Relaxed structures: I4/mmm Na4OI2(001) on Pm-3m Sr3BiN(100)

5 cells of Na4OI2(001) on 4 of Sr3BiN(100), with [120] along [001]; the film is strained by +1.3% and +1.3% in the plane and −0.5% along its normal. The learned potential PET-MAD placed the film on the substrate, for up to three pairs of terminations. DFT then relaxed up to 6 Å on each side of the interface, with the rest of the substrate held and the rest of the film rigid, and the same atoms of each slab alone.

The interface (20 Bi, 30 I, 20 N, 60 Na, 15 O and 60 Sr atoms), relaxed in r2SCAN+rVV10:
205
Lattice="0 10.4183 0 -10.4183 0 0 0 0 64" pbc="T T F"
Sr -3.163 0.001 7.453
N -2.515 2.593 7.542
Sr -3.163 5.21 7.453
N -2.515 7.802 7.542
Sr -0.294 2.605 7.572
Sr -0.294 7.814 7.572
Bi -10.411 5.207 9.898
Bi -10.411 10.416 9.898
Sr -2.956 2.603 9.978
Sr -2.956 7.812 9.978
Sr -7.599 2.603 10.063
Sr -7.599 7.812 10.063
Bi -5.247 5.207 10.223
Bi -5.247 10.416 10.223
N -7.813 2.603 12.518
Sr -0.031 2.604 12.484
N -7.813 7.812 12.518
Sr -0.031 7.813 12.484
Sr -7.842 0 12.591
Sr -2.582 0 12.582
Sr -7.842 5.209 12.591
Sr -2.582 5.209 12.582
Sr -5.191 2.604 12.713
N -2.599 2.602 12.653
Sr -5.191 7.813 12.713
N -2.599 7.811 12.653
Bi -5.209 0 15.201
Bi 0 0 15.201
Sr -7.814 2.605 15.201
Sr -2.605 2.605 15.201
Bi -5.209 5.209 15.201
Bi 0 5.209 15.201
Sr -7.814 7.814 15.201
Sr -2.605 7.814 15.201
Sr -7.814 0 17.806
Sr -2.605 0 17.806
N -7.814 2.605 17.806
Sr -5.209 2.605 17.806
N -2.605 2.605 17.806
Sr 0 2.605 17.806
Sr -7.814 5.209 17.806
Sr -2.605 5.209 17.806
N -7.814 7.814 17.806
Sr -5.209 7.814 17.806
N -2.605 7.814 17.806
Sr 0 7.814 17.806
Bi -5.209 0 20.41
Bi 0 0 20.41
Sr -7.814 2.605 20.41
Sr -2.605 2.605 20.41
Bi -5.209 5.209 20.41
Bi 0 5.209 20.41
Sr -7.814 7.814 20.41
Sr -2.605 7.814 20.41
Sr -7.814 0 23.015
Sr -2.605 0 23.015
N -7.814 2.605 23.015
Sr -5.209 2.605 23.015
N -2.605 2.605 23.015
Sr 0 2.605 23.015
Sr -7.814 5.209 23.015
Sr -2.605 5.209 23.015
N -7.814 7.814 23.015
Sr -5.209 7.814 23.015
N -2.605 7.814 23.015
Sr 0 7.814 23.015
Bi -5.209 0 25.619
Bi 0 0 25.619
Sr -7.814 2.605 25.619
Sr -2.605 2.605 25.619
Bi -5.209 5.209 25.619
Bi 0 5.209 25.619
Sr -7.814 7.814 25.619
Sr -2.605 7.814 25.619
Sr -10.392 2.602 28.106
Sr -10.41 7.812 28.103
N -7.803 2.603 28.216
Sr -7.801 5.212 28.229
Sr -2.628 5.214 28.214
N -7.826 7.812 28.206
Sr -2.62 10.412 28.218
Sr -5.236 2.599 28.32
N -2.597 2.599 28.283
N -2.599 7.818 28.304
Sr -7.806 10.409 28.252
Sr -5.254 7.814 28.355
Bi -0.035 0.023 30.619
Bi -0.051 5.183 30.596
Sr -2.356 2.601 30.706
Sr -8.081 2.621 30.834
Bi -5.192 5.215 30.816
Sr -2.391 7.82 30.756
Sr -8.232 7.781 30.856
Bi -5.2 10.386 30.918
Sr -5.27 2.662 33.071
Sr -5.526 7.674 33.147
Sr -8.157 0.026 33.228
Sr -8.334 5.112 33.315
N -7.786 7.8 33.346
N -7.51 2.681 33.37
Na -8.751 7.591 35.791
I -1.791 8.479 35.913
Na -7.152 3.025 36.031
I -3.757 2.172 36.066
I -10.133 4.31 36.082
I -5.71 6.196 36.118
Na -0.67 1.156 36.258
Na -2.676 5.344 36.268
Na -4.784 9.543 36.343
I -7.946 0.086 36.455
O -6.926 3.22 38.437
Na -4.838 4.246 38.45
Na -7.959 5.306 38.382
Na -0.602 6.372 38.402
O -8.959 7.387 38.421
Na -2.717 0.08 38.521
O -0.671 1.142 38.485
Na -5.857 1.169 38.54
Na -9.007 2.208 38.544
Na -1.691 3.237 38.528
O -2.716 5.307 38.49
Na -3.742 7.387 38.511
Na -6.892 8.384 38.525
Na -10.052 9.425 38.469
O -4.802 9.475 38.518
Na -0.647 1.139 40.726
Na -6.898 3.223 40.726
Na -2.731 5.307 40.726
Na -8.982 7.39 40.726
Na -4.814 9.474 40.726
I -7.94 0.096 40.863
I -3.773 2.18 40.863
I -10.024 4.264 40.863
I -5.856 6.347 40.863
I -1.689 8.431 40.863
I -0.646 1.139 43.933
I -6.897 3.222 43.933
I -2.73 5.306 43.933
I -8.981 7.389 43.933
I -4.814 9.473 43.933
Na -7.94 0.097 44.07
Na -3.773 2.181 44.07
Na -10.024 4.265 44.07
Na -5.856 6.348 44.07
Na -1.689 8.432 44.07
O -7.94 0.098 46.316
Na -2.733 0.097 46.316
Na -5.855 1.139 46.316
Na -8.984 2.181 46.316
O -3.773 2.182 46.316
Na -1.688 3.222 46.316
O -10.024 4.266 46.316
Na -4.816 4.265 46.316
Na -7.939 5.306 46.316
O -5.856 6.349 46.316
Na -0.649 6.348 46.316
Na -3.772 7.389 46.316
Na -6.9 8.432 46.316
O -1.689 8.433 46.316
Na -10.023 9.473 46.316
Na -7.94 0.097 48.563
Na -3.773 2.181 48.563
Na -10.024 4.265 48.563
Na -5.856 6.348 48.563
Na -1.689 8.432 48.563
I -0.647 1.138 48.7
I -6.898 3.222 48.7
I -2.731 5.306 48.7
I -8.982 7.389 48.7
I -4.814 9.473 48.7
I -7.939 0.097 51.77
I -3.772 2.18 51.77
I -10.023 4.264 51.77
I -5.855 6.348 51.77
I -1.688 8.431 51.77
Na -0.647 1.139 51.906
Na -6.898 3.223 51.906
Na -2.731 5.306 51.906
Na -8.982 7.39 51.906
Na -4.814 9.474 51.906
Na -2.729 0.097 54.146
Na -5.849 1.143 54.149
O -0.643 1.141 54.144
Na -8.98 2.181 54.146
O -6.894 3.225 54.144
Na -1.681 3.227 54.149
Na -4.812 4.265 54.146
Na -7.932 5.311 54.149
O -2.727 5.309 54.144
Na -0.645 6.348 54.146
O -8.978 7.392 54.144
Na -3.765 7.394 54.149
Na -6.896 8.432 54.146
Na -10.016 9.478 54.149
O -4.81 9.476 54.144
Na -0.645 1.136 56.37
Na -6.896 3.219 56.37
Na -2.729 5.303 56.37
Na -8.98 7.387 56.37
Na -4.813 9.47 56.37
I -7.943 0.094 56.546
I -3.775 2.177 56.546
I -10.026 4.261 56.546
I -5.859 6.345 56.546
I -1.692 8.428 56.546

The strained slab of I4/mmm Na4OI2(001) alone (30 I, 60 Na and 15 O atoms), relaxed in r2SCAN+rVV10:
105
Lattice="0 10.4183 0 -10.4183 0 0 0 0 33.6" pbc="T T F"
I -7.94 0.087 6.57
I -3.772 2.17 6.57
I -10.023 4.254 6.57
I -5.856 6.338 6.57
I -1.689 8.421 6.57
Na -0.646 1.13 6.748
Na -6.897 3.214 6.748
Na -2.73 5.298 6.748
Na -8.981 7.381 6.748
Na -4.814 9.465 6.748
Na -2.728 0.09 8.971
Na -5.858 1.131 8.972
O -0.646 1.133 8.974
Na -8.979 2.174 8.971
O -6.897 3.216 8.974
Na -1.691 3.215 8.972
Na -4.812 4.257 8.971
Na -7.942 5.299 8.972
O -2.73 5.3 8.974
Na -0.644 6.341 8.971
O -8.981 7.384 8.974
Na -3.774 7.382 8.972
Na -6.895 8.425 8.971
Na -10.025 9.466 8.972
O -4.814 9.467 8.974
Na -0.647 1.132 11.21
Na -6.898 3.215 11.21
Na -2.73 5.299 11.21
Na -8.981 7.383 11.21
Na -4.814 9.466 11.21
I -7.939 0.089 11.347
I -3.772 2.172 11.347
I -10.023 4.256 11.347
I -5.856 6.34 11.347
I -1.688 8.423 11.347
I -0.646 1.131 14.417
I -6.897 3.215 14.417
I -2.729 5.298 14.417
I -8.98 7.382 14.417
I -4.813 9.466 14.417
Na -7.939 0.09 14.553
Na -3.772 2.173 14.553
Na -10.023 4.257 14.553
Na -5.856 6.341 14.553
Na -1.688 8.424 14.553
O -7.939 0.09 16.8
Na -2.732 0.09 16.799
Na -5.855 1.131 16.8
Na -8.983 2.173 16.799
O -3.772 2.174 16.8
Na -1.687 3.214 16.8
O -10.023 4.258 16.8
Na -4.816 4.257 16.799
Na -7.938 5.298 16.8
O -5.856 6.341 16.8
Na -0.648 6.341 16.799
Na -3.771 7.382 16.8
Na -6.899 8.424 16.799
O -1.688 8.425 16.8
Na -10.022 9.465 16.8
Na -7.939 0.09 19.046
Na -3.772 2.173 19.046
Na -10.023 4.257 19.046
Na -5.856 6.341 19.046
Na -1.688 8.424 19.046
I -0.646 1.131 19.183
I -6.897 3.214 19.183
I -2.73 5.298 19.183
I -8.981 7.382 19.183
I -4.814 9.465 19.183
I -7.939 0.089 22.253
I -3.771 2.173 22.253
I -10.022 4.256 22.253
I -5.855 6.34 22.253
I -1.688 8.424 22.253
Na -0.646 1.131 22.39
Na -6.897 3.215 22.39
Na -2.73 5.299 22.39
Na -8.981 7.383 22.39
Na -4.814 9.466 22.39
Na -2.728 0.09 24.63
Na -5.848 1.136 24.633
O -0.642 1.134 24.627
Na -8.979 2.173 24.63
O -6.893 3.217 24.627
Na -1.681 3.219 24.633
Na -4.812 4.257 24.63
Na -7.932 5.303 24.633
O -2.726 5.301 24.627
Na -0.645 6.341 24.63
O -8.977 7.385 24.627
Na -3.764 7.387 24.633
Na -6.896 8.424 24.63
Na -10.015 9.47 24.633
O -4.81 9.468 24.627
Na -0.645 1.128 26.854
Na -6.896 3.212 26.854
Na -2.728 5.295 26.854
Na -8.979 7.379 26.854
Na -4.812 9.463 26.854
I -7.942 0.086 27.03
I -3.775 2.17 27.03
I -10.026 4.253 27.03
I -5.858 6.337 27.03
I -1.691 8.421 27.03
